Relaxed structures from a DFT study of Cu on Si's site in SiO2 (P3221)

They can include metastable forms and reference structures, such as a clean host or a free molecule. Learned potentials proposed many of the starting structures, and made any amorphous part.

A periodic cell (CuO96Si47, net moment 3 μB), relaxed in HSE06:
144
Lattice="-12.4556 4.3147 0 -2.4911 -12.9442 0 7.4733 4.3147 10.9336" pbc="T T T"
Si -6.162 -2.06 0.009
Si -1.198 -2.019 0.031
Si -8.662 2.264 0.011
O -4.751 -10.437 0.711
O -12.232 -6.09 0.684
O -7.252 -6.122 0.723
O -2.271 -6.128 0.71
O -9.723 -1.804 0.711
O -4.744 -1.8 0.726
O -7.241 2.526 0.72
O -12.223 2.566 0.711
O -2.255 -11.165 1.113
O -4.761 -6.856 1.082
O -9.748 -6.833 1.073
O -12.226 -2.511 1.103
O -7.232 -2.534 1.118
O -9.737 1.817 1.127
O -4.753 1.782 1.106
O -2.251 -2.495 1.155
Si -3.675 -10.894 1.822
Si -11.162 -6.564 1.792
Si -6.166 -6.58 1.823
Si -1.19 -6.575 1.819
Si -8.654 -2.269 1.823
Si -11.165 2.079 1.823
Si -6.166 2.058 1.827
Si -3.681 -2.245 1.853
O -11.662 -7.927 2.491
O -1.658 -7.937 2.54
O -9.136 -3.633 2.529
O 0.804 -3.603 2.519
O -6.659 0.703 2.543
O -1.657 0.685 2.531
O -6.629 -7.934 2.565
O -4.155 -3.604 2.573
O -3.532 -9.734 2.935
O -11.016 -5.42 2.919
O -6.019 -5.41 2.923
O -1.058 -5.41 2.926
O -8.523 -1.11 2.935
O 1.397 -1.076 2.934
O -6.013 3.217 2.936
O -3.556 -1.081 2.961
Si -2.604 -8.628 3.649
Si -10.082 -4.323 3.637
Si -0.12 -4.311 3.635
Si -7.598 -0.003 3.648
Si -10.109 4.343 3.614
Si -7.582 -8.631 3.666
Si -5.107 -4.312 3.666
Si -2.592 0.006 3.654
O -3.552 -7.523 4.34
O -11.024 -3.218 4.333
O -8.566 1.083 4.344
O -3.513 1.13 4.348
O 1.428 1.139 4.329
O -8.529 -7.529 4.358
O -6.06 -3.223 4.374
O -1.059 -3.219 4.355
O 0.822 -5.011 4.742
O -9.187 3.629 4.721
O -1.683 -9.306 4.787
O -9.159 -5.016 4.763
O -4.192 -5.018 4.791
O -6.665 -0.697 4.764
O -1.658 -0.694 4.768
O -4.181 3.618 4.808
Si 1.293 -6.378 5.45
Si -8.671 2.278 5.422
Si -8.663 -6.372 5.474
Si -3.699 -6.389 5.477
Si -6.187 -2.056 5.484
Si -1.18 -2.063 5.472
Si -3.592 2.28 5.476
Si 1.324 2.274 5.47
O -7.192 2.665 5.978
O 2.763 2.531 6.146
O -2.131 2.556 6.102
O -7.235 -6.101 6.169
O -2.282 -6.121 6.192
O -9.744 -1.808 6.17
O -4.755 -1.801 6.176
O 0.252 -1.819 6.17
O -4.766 -6.882 6.583
O 0.216 -6.841 6.556
O -7.255 -2.507 6.609
O -2.255 -2.516 6.585
O 2.771 -2.477 6.598
O 0.303 1.791 6.623
O -7.223 6.116 6.608
O -4.474 1.766 6.747
Si -6.185 -6.593 7.289
Si -1.19 -6.568 7.29
Si -8.695 -2.294 7.294
Si -3.681 -2.254 7.29
Si 1.329 -2.254 7.29
Cu -6.159 2.039 7.289
Si -1.139 2.068 7.285
Si 3.797 2.052 7.29
O -6.772 0.443 7.828
O 3.279 -7.997 7.956
O -1.657 -7.923 8.024
O -4.166 -3.62 7.994
O 0.869 -3.628 7.996
O -1.675 0.714 7.971
O 3.296 0.684 7.972
O -4.223 4.99 7.981
O -6.024 -5.443 8.409
O -1.032 -5.399 8.387
O -3.536 -1.097 8.403
O 1.427 -1.1 8.411
O -1.035 3.22 8.409
O 3.899 3.187 8.433
O 3.833 -5.507 8.478
O -6.183 3.243 8.603
Si 2.35 -8.64 9.109
Si -5.096 -4.324 9.107
Si -0.092 -4.305 9.102
Si -7.652 -0.064 9.103
Si -2.6 0.015 9.095
Si 2.376 0.001 9.106
Si -0.105 4.32 9.13
Si -5.11 4.333 9.158
O 1.428 -7.511 9.792
O -6.043 -3.225 9.81
O -1.032 -3.193 9.788
O 3.939 -3.201 9.773
O -3.537 1.109 9.815
O 1.449 1.109 9.817
O -1.054 5.412 9.838
O -6.023 5.455 9.858
O -4.156 -5.007 10.225
O 0.818 -5.001 10.239
O -6.693 -0.706 10.228
O -1.652 -0.678 10.206
O 3.311 -0.693 10.222
O -4.127 3.646 10.236
O 0.825 3.623 10.247
O 5.772 3.647 10.25
Si 1.3 -6.373 10.93
Si -6.181 -2.066 10.923
Si 3.792 -2.064 10.914
Si -1.186 -2.048 10.914
Si -3.671 2.264 10.931

A periodic cell (CuO96Si47, charge -1, net moment 2 μB), relaxed in HSE06:
144
Lattice="-12.4556 4.3147 0 -2.4911 -12.9442 0 7.4733 4.3147 10.9336" pbc="T T T"
Si -6.158 -2.073 0.007
Si -1.209 -2.055 0.028
Si -8.657 2.259 0.016
O -4.771 -10.445 0.727
O -2.277 -6.165 0.701
O -12.252 -6.082 0.683
O -7.258 -6.05 0.7
O -9.722 -1.803 0.711
O -4.751 -1.792 0.737
O -7.247 2.524 0.745
O -12.243 2.554 0.724
O -9.756 -6.79 1.039
O -2.265 -11.173 1.104
O -4.772 -6.776 1.135
O -12.218 -2.514 1.087
O -7.235 -2.538 1.114
O -9.748 1.813 1.113
O -4.767 1.755 1.092
O -2.268 -2.512 1.163
Si -3.675 -10.894 1.823
Si -11.167 -6.552 1.777
Si -1.183 -6.585 1.802
Si -6.2 -6.522 1.823
Si -8.656 -2.267 1.823
Si -6.163 2.047 1.844
Si -11.167 2.082 1.823
Si -3.689 -2.235 1.868
O -11.64 -7.922 2.482
O -6.693 -7.885 2.511
O -9.132 -3.633 2.533
O 0.812 -3.596 2.533
O -1.646 0.688 2.54
O -1.629 -7.939 2.554
O -4.19 -3.576 2.607
O -6.662 0.694 2.559
O -3.516 -9.721 2.919
O -11.02 -5.411 2.908
O -6.08 -5.369 2.946
O -1.054 -5.407 2.901
O -8.525 -1.112 2.935
O 1.417 -1.065 2.922
O -5.98 3.204 2.945
O -3.554 -1.06 2.962
Si -10.074 -4.333 3.639
Si -0.12 -4.318 3.63
Si -10.073 4.334 3.618
Si -7.551 -8.63 3.661
Si -2.587 -8.632 3.653
Si -5.143 -4.295 3.694
Si -7.621 0.007 3.664
Si -2.591 0.025 3.667
O -3.53 -7.522 4.342
O -8.604 1.087 4.33
O 1.458 1.135 4.327
O -8.512 -7.561 4.39
O -11.006 -3.231 4.351
O -6.091 -3.221 4.426
O -1.066 -3.238 4.359
O -3.492 1.146 4.369
O -9.152 -5.047 4.749
O 0.819 -5.028 4.733
O -9.154 3.627 4.718
O -4.034 3.669 4.715
O -1.667 -9.318 4.787
O -4.217 -5.03 4.792
O -6.7 -0.7 4.783
O -1.649 -0.704 4.757
Si -8.61 2.279 5.443
Si -8.648 -6.39 5.486
Si -3.709 -6.395 5.479
Si 1.295 -6.384 5.458
Si -1.187 -2.071 5.467
Si -6.228 -2.042 5.527
Si -3.512 2.34 5.481
Si 1.363 2.269 5.469
O -7.139 2.589 5.958
O -1.977 2.582 5.978
O 2.812 2.539 6.118
O -7.22 -6.09 6.168
O -2.296 -6.107 6.199
O -9.76 -1.808 6.203
O -4.787 -1.788 6.198
O 0.236 -1.834 6.177
O 0.2 -6.84 6.55
O -4.767 -6.897 6.588
O -2.28 -2.515 6.566
O 2.768 -2.456 6.585
O -7.198 6.124 6.638
O -7.284 -2.498 6.659
O 0.383 1.791 6.66
O -4.357 1.966 6.757
Si -1.099 2.089 7.236
Si -6.188 -6.604 7.299
Si -1.198 -6.555 7.29
Si -8.734 -2.32 7.344
Si 1.338 -2.258 7.28
Si -3.692 -2.236 7.29
Cu -6.092 1.921 7.289
Si 3.806 2.036 7.29
O -7.002 0.442 7.821
O 3.239 -8.066 7.92
O -1.669 0.744 7.92
O 3.277 0.666 7.942
O -1.651 -7.909 8.03
O -4.156 -3.599 8.013
O 0.882 -3.636 7.991
O -4.24 5.004 7.995
O -6.004 -5.437 8.402
O -1.037 -5.38 8.38
O -3.532 -1.064 8.382
O 1.409 -1.107 8.411
O -1.029 3.233 8.377
O 3.867 3.148 8.461
O 3.733 -5.627 8.602
O -6.145 3.16 8.622
Si 2.335 -8.676 9.111
Si -5.087 -4.322 9.112
Si -0.082 -4.3 9.1
Si -7.746 -0.104 9.098
Si 2.383 -0.021 9.093
Si -2.592 0.057 9.053
Si -5.143 4.28 9.136
Si -0.103 4.315 9.121
O 1.428 -7.531 9.792
O -6.04 -3.239 9.822
O -1.01 -3.178 9.787
O -3.518 1.138 9.796
O 1.473 1.087 9.831
O -1.039 5.406 9.846
O 3.82 -3.302 9.865
O -6.038 5.426 9.861
O -4.138 -5.011 10.22
O 0.805 -5.019 10.237
O -6.72 -0.717 10.208
O -1.639 -0.651 10.154
O 3.329 -0.725 10.189
O 0.826 3.601 10.228
O 5.761 3.619 10.252
O -4.113 3.68 10.25
Si 1.294 -6.39 10.927
Si -6.2 -2.058 10.911
Si 3.775 -2.091 10.919
Si -1.183 -2.009 10.886
Si -3.67 2.288 10.915

A periodic cell (CuO96Si47, charge -2, net moment 1 μB), relaxed in HSE06:
144
Lattice="-12.4556 4.3147 0 -2.4911 -12.9442 0 7.4733 4.3147 10.9336" pbc="T T T"
Si -11.199 -2.07 0.016
Si -13.698 -6.31 0.07
O -4.725 -10.56 0.75
O -12.181 -6.191 0.683
O -7.215 -6.038 0.689
O -9.776 -1.789 0.726
O -4.797 -1.781 0.739
O -12.227 2.432 0.652
O -7.242 2.515 0.681
O -2.291 -5.927 0.802
O -4.755 1.73 1.031
O -9.678 -6.846 1.127
O -4.712 -6.771 1.115
O -12.267 -2.483 1.143
O -7.28 -2.513 1.084
O -2.281 -2.483 1.086
O -9.725 1.784 1.105
O -2.181 -11.337 1.222
Si -3.61 -10.965 1.844
Si -11.127 -6.597 1.799
Si -6.136 -6.527 1.788
Si -1.234 -6.509 1.849
Si -3.693 -2.254 1.82
Si -8.685 -2.234 1.824
Si -6.147 2.045 1.777
Si -11.159 2.05 1.793
O -11.588 -7.952 2.542
O -6.662 -7.89 2.465
O -9.14 -3.597 2.548
O -4.133 -3.621 2.543
O -6.654 0.718 2.535
O -1.714 -7.853 2.592
O 0.847 -3.607 2.556
O -1.618 0.642 2.603
O -3.509 -9.759 2.925
O -11.002 -5.425 2.905
O -6.038 -5.399 2.941
O -8.539 -1.056 2.913
O 1.403 -1.063 2.859
O -5.976 3.22 2.868
O -1.028 -5.386 3.002
O -3.534 -1.112 2.951
Si -7.549 -8.616 3.593
Si -10.08 -4.332 3.636
Si -5.08 -4.318 3.646
Si -10.105 4.323 3.602
Si -2.622 -8.635 3.655
Si -0.061 -4.31 3.689
Si -7.584 0.014 3.659
Si -2.592 -0.028 3.684
O -11.042 -3.254 4.344
O -6.011 -3.22 4.343
O 1.41 1.112 4.308
O -8.493 -7.556 4.357
O -3.592 -7.592 4.421
O -0.961 -3.205 4.438
O -8.503 1.11 4.393
O -3.522 1.095 4.356
O -9.146 -5.051 4.733
O -6.647 -0.74 4.719
O -9.221 3.609 4.726
O -4.057 3.644 4.65
O -1.667 -9.324 4.769
O -4.149 -5.041 4.751
O 0.898 -5.023 4.764
O -1.693 -0.725 4.83
Si -3.654 2.293 5.432
Si -8.668 -6.399 5.47
Si -3.698 -6.395 5.495
Si 1.349 -6.405 5.465
Si -6.189 -2.08 5.481
Si 1.292 2.241 5.452
Si -8.638 2.307 5.48
Si -1.164 -2.062 5.556
O -9.679 -1.88 6.139
O -7.211 2.733 6.072
O -7.258 -6.114 6.194
O -2.269 -6.129 6.195
O -4.746 -1.823 6.159
O -2.229 2.548 6.155
O 2.715 2.464 6.17
O 0.224 -1.747 6.306
O -7.243 -2.633 6.547
O -4.741 1.913 6.52
O -4.77 -6.801 6.63
O 0.239 -6.839 6.559
O -2.264 -2.563 6.624
O 2.74 -2.435 6.6
O 0.225 1.774 6.571
O -7.26 6.079 6.572
Si -6.233 2.012 7.185
Si -6.202 -6.552 7.332
Si -1.164 -6.565 7.287
Si -8.668 -2.425 7.314
Si -3.703 -2.267 7.298
Si 3.772 1.984 7.296
Si -1.187 2.074 7.286
Si 1.356 -2.219 7.376
O -6.778 0.602 7.543
O -9.244 -3.909 7.738
O -1.636 -7.921 8.019
O -4.19 -3.618 8.023
O 0.883 -3.618 8.02
O 3.294 0.613 7.989
O -1.7 0.736 8.017
O -4.197 5.02 8.016
O -6.073 -5.392 8.444
O -1.004 -5.402 8.39
O -3.551 -1.088 8.382
O -6.034 3.129 8.373
O -1.024 3.24 8.394
O 1.441 -1.099 8.538
O 3.856 3.09 8.466
O 3.834 -5.881 8.602
Si 2.383 -8.723 9.022
Si -0.035 -4.338 9.125
Cu -7.737 0.017 9.101
Si -2.625 -0.005 9.115
Si -5.143 4.243 9.078
Si -0.12 4.358 9.116
Si -5.16 -4.255 9.151
Si 2.354 0.064 9.19
O 3.909 -2.68 9.613
O 1.38 1.258 9.709
O 1.491 -7.598 9.761
O -6.071 -3.133 9.822
O -6.098 5.324 9.809
O -1.081 5.479 9.763
O -0.979 -3.257 9.859
O -3.554 1.061 9.873
O 5.848 3.563 10.134
O 0.889 -5.074 10.215
O -1.668 -0.734 10.188
O -4.173 3.593 10.199
O -4.212 -4.969 10.261
O 0.768 3.712 10.298
O 3.185 -0.378 10.494
O -6.789 -0.594 10.649
Si 1.37 -6.455 10.894
Si -1.152 -2.065 10.931
Si 3.792 -1.854 10.917
Si 6.27 2.206 10.882
Si 1.268 2.311 10.925
Si -1.205 6.603 10.919

A periodic cell (CuO96Si47, charge -1, net moment 2 μB), relaxed in DD-r2SCAN (41.7% exact exchange):
144
Lattice="-12.2604 4.2471 0 -2.4521 -12.7414 0 7.3562 4.2471 10.7833" pbc="T T T"
Si -6.052 -2.016 0.007
Si -1.176 -2.005 0.024
Si -8.508 2.246 0.012
O -12.005 -5.986 0.635
O -7.086 -5.952 0.647
O -4.636 -10.286 0.674
O -2.191 -6.061 0.655
O -9.523 -1.766 0.661
O -4.629 -1.764 0.685
O -12 2.505 0.672
O -7.081 2.482 0.688
O -2.169 -11.012 1.138
O -9.546 -6.686 1.071
O -11.978 -2.479 1.116
O -7.075 -2.494 1.14
O -4.636 1.732 1.117
O -9.543 1.777 1.136
O -4.642 -6.671 1.169
O -2.184 -2.474 1.183
Si -3.598 -10.757 1.798
Si -10.974 -6.473 1.757
Si -1.153 -6.506 1.781
Si -6.088 -6.445 1.798
Si -8.511 -2.248 1.798
Si -3.62 -2.228 1.839
Si -10.975 2.02 1.798
Si -6.05 1.992 1.814
O -11.479 -7.84 2.412
O -6.615 -7.81 2.426
O -1.635 -7.861 2.478
O -9.016 -3.614 2.455
O -4.15 -3.57 2.524
O 0.78 -3.589 2.459
O -6.577 0.639 2.479
O -1.64 0.619 2.458
O -3.487 -9.623 2.922
O -10.871 -5.368 2.911
O -1.062 -5.368 2.907
O -6.015 -5.334 2.948
O -8.422 -1.13 2.935
O 1.378 -1.096 2.923
O -5.917 3.114 2.94
O -3.527 -1.091 2.96
Si -7.463 -8.493 3.604
Si -2.576 -8.504 3.604
Si -9.941 -4.262 3.589
Si -0.144 -4.251 3.583
Si -5.088 -4.234 3.64
Si -7.524 0.009 3.612
Si -2.577 0.02 3.609
Si -9.937 4.263 3.571
O -8.481 1.119 4.235
O 1.41 1.15 4.234
O -3.455 1.179 4.247
O -8.406 -7.395 4.283
O -3.506 -7.378 4.252
O -10.857 -3.134 4.253
O -6.018 -3.133 4.325
O -1.073 -3.141 4.257
O -9.026 -4.918 4.722
O 0.783 -4.902 4.714
O -1.651 -0.647 4.733
O -9.02 3.619 4.696
O -3.991 3.663 4.681
O -1.655 -9.132 4.753
O -4.169 -4.916 4.761
O -6.614 -0.647 4.751
Si -8.501 -6.264 5.408
Si -3.639 -6.278 5.406
Si 1.292 -6.258 5.386
Si -6.115 -1.989 5.448
Si -1.154 -2.013 5.392
Si -8.448 2.273 5.372
Si -3.452 2.325 5.387
Si 1.348 2.252 5.392
O -6.979 2.536 5.862
O -1.928 2.544 5.879
O 2.801 2.497 6.009
O -7.064 -5.998 6.052
O -2.211 -6.013 6.072
O -9.554 -1.774 6.083
O -4.663 -1.759 6.073
O 0.282 -1.797 6.05
O -4.647 -6.789 6.539
O 0.251 -6.736 6.503
O -2.193 -2.48 6.516
O 2.774 -2.418 6.525
O -7.12 -2.465 6.601
O 0.401 1.761 6.588
O -4.276 1.908 6.649
O -7.047 6.024 6.572
Si -1.081 2.031 7.136
Si -6.082 -6.525 7.204
Si -1.165 -6.478 7.189
Si -8.575 -2.295 7.243
Si -3.619 -2.226 7.189
Si 1.335 -2.243 7.175
Cu -5.98 1.862 7.189
Si 3.758 1.984 7.189
O -6.872 0.409 7.729
O 3.178 -7.962 7.791
O 0.846 -3.618 7.84
O 3.21 0.621 7.807
O -1.662 0.686 7.778
O -1.649 -7.833 7.876
O -4.113 -3.588 7.862
O -4.198 4.883 7.853
O -5.941 -5.39 8.328
O -1.044 -5.34 8.306
O -3.502 -1.089 8.305
O 1.369 -1.128 8.327
O -1.044 3.139 8.296
O 3.792 3.069 8.369
O 3.665 -5.553 8.5
O -6.064 3.064 8.517
Si -2.576 0.054 8.93
Si 2.28 -8.536 8.986
Si -5.037 -4.254 8.987
Si 4.616 -4.342 8.991
Si -0.101 -4.235 8.973
Si 2.318 -0.017 8.971
Si -5.101 4.205 9.007
Si -0.131 4.247 8.992
O 1.379 -7.381 9.625
O -5.971 -3.141 9.646
O -1.015 -3.094 9.618
O -3.49 1.157 9.627
O 3.727 -3.206 9.697
O 1.414 1.11 9.656
O -5.981 5.373 9.683
O -1.051 5.365 9.664
O -4.1 -4.888 10.121
O 0.785 -4.9 10.127
O -6.65 -0.666 10.131
O 3.25 -0.666 10.096
O -1.635 -0.602 10.054
O 0.786 3.588 10.126
O 5.655 3.601 10.144
O -4.086 3.656 10.144
Si -1.146 -1.958 10.738
Si 1.296 -6.269 10.775
Si -6.086 -2.006 10.77
Si 3.73 -2.031 10.774
Si -3.603 2.274 10.767

A periodic cell (CuO96Si47, charge -2, net moment 1 μB), relaxed in DD-r2SCAN (41.7% exact exchange):
144
Lattice="-12.2604 4.2471 0 -2.4521 -12.7414 0 7.3562 4.2471 10.7833" pbc="T T T"
Si -8.475 -6.257 0.004
Si -11.005 -2.016 0.013
Si -13.457 -6.172 0.054
O -11.938 -6.073 0.631
O -11.991 2.396 0.617
O -7.084 2.487 0.635
O -4.605 -10.396 0.701
O -7.053 -5.95 0.655
O -2.195 -5.843 0.726
O -9.567 -1.761 0.669
O -4.672 -1.738 0.693
O -7.113 -2.479 1.113
O -2.201 -2.46 1.109
O -4.636 1.698 1.052
O -9.526 1.761 1.129
O -2.094 -11.133 1.219
O -9.482 -6.742 1.15
O -4.583 -6.644 1.158
O -12.018 -2.449 1.166
Si -3.533 -10.813 1.813
Si -10.943 -6.518 1.771
Si -6.024 -6.446 1.78
Si -1.199 -6.433 1.813
Si -8.535 -2.227 1.797
Si -3.623 -2.239 1.796
Si -10.969 1.99 1.775
Si -6.041 1.992 1.751
O -6.562 -7.814 2.405
O -11.442 -7.876 2.451
O -1.707 -7.77 2.518
O -9.028 -3.591 2.466
O -4.106 -3.597 2.479
O -11.442 0.64 2.479
O -1.593 0.584 2.523
O -6.582 0.665 2.456
O -3.476 -9.646 2.921
O -10.86 -5.393 2.912
O -8.435 -1.087 2.913
O -3.495 -1.129 2.945
O 1.361 -1.103 2.879
O -5.902 3.129 2.87
O -5.977 -5.354 2.953
O -1.047 -5.338 2.985
Si -7.455 -8.481 3.549
Si -2.605 -8.499 3.607
Si -9.954 -4.268 3.584
Si -5.035 -4.246 3.608
Si -0.092 -4.245 3.632
Si -7.496 0.012 3.604
Si -2.567 -0.021 3.626
Si -9.965 4.25 3.556
O -8.389 -7.389 4.25
O -10.9 -3.163 4.24
O -3.48 1.133 4.238
O 1.373 1.129 4.22
O -3.562 -7.434 4.327
O -5.953 -3.131 4.265
O -0.972 -3.105 4.32
O -8.401 1.132 4.291
O -4.031 3.633 4.65
O -1.66 -9.14 4.739
O -9.029 -4.924 4.708
O -4.105 -4.915 4.728
O 0.845 -4.909 4.742
O -6.563 -0.682 4.688
O -9.068 3.606 4.699
O -1.688 -0.662 4.804
Si -8.519 -6.273 5.393
Si -3.626 -6.27 5.423
Si 1.335 -6.288 5.388
Si -6.082 -2.016 5.419
Si 1.291 2.227 5.38
Si -8.482 2.293 5.404
Si -3.582 2.274 5.361
Si -1.133 -2.003 5.47
O -9.484 -1.862 6.01
O -4.626 -1.784 6.045
O -2.145 2.503 6.034
O -7.041 2.657 5.966
O -7.096 -6.014 6.07
O -2.183 -6.032 6.07
O 2.724 2.431 6.053
O 0.268 -1.716 6.175
O 0.284 -6.746 6.511
O -7.082 -2.577 6.516
O 2.743 -2.391 6.541
O 0.273 1.746 6.52
O -4.611 1.845 6.474
O -7.096 5.973 6.515
O -4.645 -6.692 6.581
O -2.184 -2.529 6.557
Si -6.107 1.936 7.098
Si -6.091 -6.467 7.231
Si -1.132 -6.488 7.189
Si -8.529 -2.405 7.214
Si -3.628 -2.258 7.195
Si 3.733 1.933 7.196
Si -1.153 2.014 7.188
Si 1.348 -2.196 7.274
O -6.665 0.544 7.445
O -9.105 -3.879 7.616
O -1.64 -7.839 7.875
O -4.146 -3.61 7.866
O 0.85 -3.591 7.875
O 3.227 0.57 7.853
O -1.686 0.673 7.867
O -4.146 4.902 7.867
O -1.009 -5.355 8.31
O -3.505 -1.126 8.314
O -5.951 3.036 8.29
O -1.04 3.147 8.317
O -6.01 -5.339 8.364
O 1.386 -1.102 8.445
O 3.788 3.009 8.377
O 3.699 -5.811 8.502
Si 2.327 -8.582 8.902
Si -0.057 -4.266 8.999
Si -5.102 -4.187 9.02
Cu 4.562 -4.23 8.978
Si -2.602 -0.008 8.993
Si -5.083 4.176 8.953
Si -0.148 4.285 8.994
Si 2.297 0.062 9.063
O 3.767 -2.62 9.466
O 1.431 -7.449 9.591
O -5.987 -3.039 9.65
O 1.343 1.264 9.556
O -6.023 5.283 9.633
O -1.088 5.424 9.604
O -0.988 -3.162 9.686
O -3.521 1.088 9.689
O 5.736 3.552 10.039
O 0.857 -4.954 10.111
O -4.165 -4.855 10.148
O -1.657 -0.673 10.1
O -4.129 3.582 10.1
O 0.734 3.683 10.187
O 3.129 -0.341 10.367
O -6.672 -0.536 10.501
Si 1.361 -6.336 10.74
Si 6.185 2.191 10.737
Si 3.739 -1.804 10.77
Si 1.264 2.294 10.779
Si -1.173 6.523 10.77

A periodic cell (CuO96Si47, net moment 3 μB), relaxed in r2SCAN:
144
Lattice="-12.2978 4.2601 0 -2.4596 -12.7802 0 7.3787 4.2601 10.8319" pbc="T T T"
Si -10.98 -1.988 0.002
Si -6.064 -2.004 0.008
Si -1.16 -1.959 0.027
Si -8.532 2.268 0.008
O -4.613 -10.292 0.641
O -11.996 -6.006 0.62
O -7.078 -6.027 0.647
O -2.158 -6.038 0.64
O -9.516 -1.768 0.639
O -11.989 2.542 0.641
O -7.071 2.505 0.646
O -4.605 -1.764 0.651
O -9.542 -6.762 1.138
O -4.618 -6.775 1.144
O -2.147 -11.036 1.168
O -11.987 -2.491 1.162
O -7.059 -2.514 1.175
O -2.145 -2.477 1.199
O -4.614 1.746 1.159
O -9.536 1.781 1.178
Si -3.608 -10.79 1.806
Si -10.998 -6.518 1.783
Si -6.069 -6.528 1.806
Si -1.151 -6.526 1.804
Si -8.523 -2.277 1.806
Si -3.613 -2.254 1.829
Si -11.002 2.017 1.806
Si -6.07 1.994 1.808
O -11.54 -7.9 2.414
O -9.049 -3.663 2.439
O 0.768 -3.63 2.435
O -1.664 0.602 2.443
O -6.58 -7.907 2.469
O -1.663 -7.91 2.454
O -4.13 -3.637 2.475
O -6.606 0.616 2.45
O -3.537 -9.67 2.97
O -10.927 -5.412 2.96
O -5.999 -5.402 2.964
O -1.093 -5.402 2.965
O -8.469 -1.161 2.972
O -3.557 -1.132 2.991
O 1.333 -1.124 2.97
O -5.99 3.112 2.972
Si -7.524 -8.526 3.628
Si -2.609 -8.519 3.615
Si -9.99 -4.269 3.604
Si -5.08 -4.257 3.627
Si -0.157 -4.256 3.604
Si -7.546 -0.004 3.61
Si -2.6 0.003 3.616
Si -10.022 4.287 3.585
O -3.554 -7.371 4.239
O -10.925 -3.116 4.236
O -8.515 1.132 4.227
O -3.52 1.173 4.237
O 1.358 1.184 4.23
O -8.469 -7.38 4.257
O -6.024 -3.116 4.266
O -1.095 -3.116 4.254
O -1.685 -9.117 4.8
O -9.063 -4.882 4.777
O -4.162 -4.883 4.802
O 0.785 -4.874 4.763
O -6.616 -0.614 4.78
O -1.666 -0.611 4.784
O -4.14 3.644 4.811
O -9.103 3.658 4.751
Si -8.534 -6.262 5.422
Si -3.631 -6.273 5.423
Si 1.3 -6.262 5.403
Si -6.091 -1.993 5.43
Si -1.149 -2.001 5.421
Si -8.548 2.278 5.369
Si -3.537 2.279 5.416
Si 1.322 2.279 5.419
O -7.034 2.606 5.86
O -2.046 2.525 5.995
O 2.794 2.509 6.036
O -7.071 -6.02 6.054
O -2.174 -6.029 6.068
O -9.543 -1.765 6.058
O -4.625 -1.758 6.059
O 0.319 -1.779 6.054
O -4.628 -6.802 6.582
O 0.294 -6.767 6.562
O -7.089 -2.5 6.599
O -2.156 -2.494 6.584
O 2.803 -2.467 6.587
O 0.361 1.758 6.612
O -7.063 6.024 6.6
O -4.356 1.725 6.709
Si -6.086 -6.544 7.223
Si -1.156 -6.521 7.222
Si -8.559 -2.294 7.226
Si -3.619 -2.254 7.222
Si 1.33 -2.262 7.22
Cu -6.062 1.979 7.221
Si -1.114 2.004 7.218
Si 3.766 1.994 7.222
O -6.7 0.375 7.731
O -9.084 -3.695 7.831
O -1.67 0.628 7.844
O 3.232 0.607 7.843
O -1.667 -7.9 7.881
O 0.824 -3.654 7.861
O -4.142 -3.641 7.859
O -4.185 4.857 7.856
O -5.998 -5.428 8.39
O -1.072 -5.394 8.377
O -3.544 -1.136 8.386
O 1.37 -1.149 8.391
O -1.079 3.119 8.387
O 3.808 3.094 8.409
O 3.755 -5.488 8.45
O -6.117 3.13 8.586
Si 2.284 -8.527 9.025
Si -5.072 -4.267 9.022
Si -0.132 -4.254 9.021
Si -7.584 -0.059 9.027
Si -2.608 0.017 9.014
Si 2.311 -0.002 9.022
Si -0.147 4.262 9.041
Si -5.077 4.28 9.075
O 1.359 -7.361 9.645
O -1.07 -3.099 9.643
O 3.833 -3.115 9.635
O -6.016 -3.125 9.66
O 1.38 1.145 9.668
O -3.539 1.161 9.664
O -1.09 5.401 9.682
O -5.995 5.45 9.694
O -4.131 -4.872 10.189
O 0.783 -4.869 10.204
O -6.631 -0.625 10.204
O -1.667 -0.602 10.177
O 3.248 -0.617 10.187
O 0.784 3.641 10.207
O -4.1 3.679 10.217
O 5.676 3.674 10.213
Si 1.304 -6.261 10.829
Si -6.079 -2.008 10.827
Si -1.151 -1.991 10.816
Si 3.768 -2.008 10.816
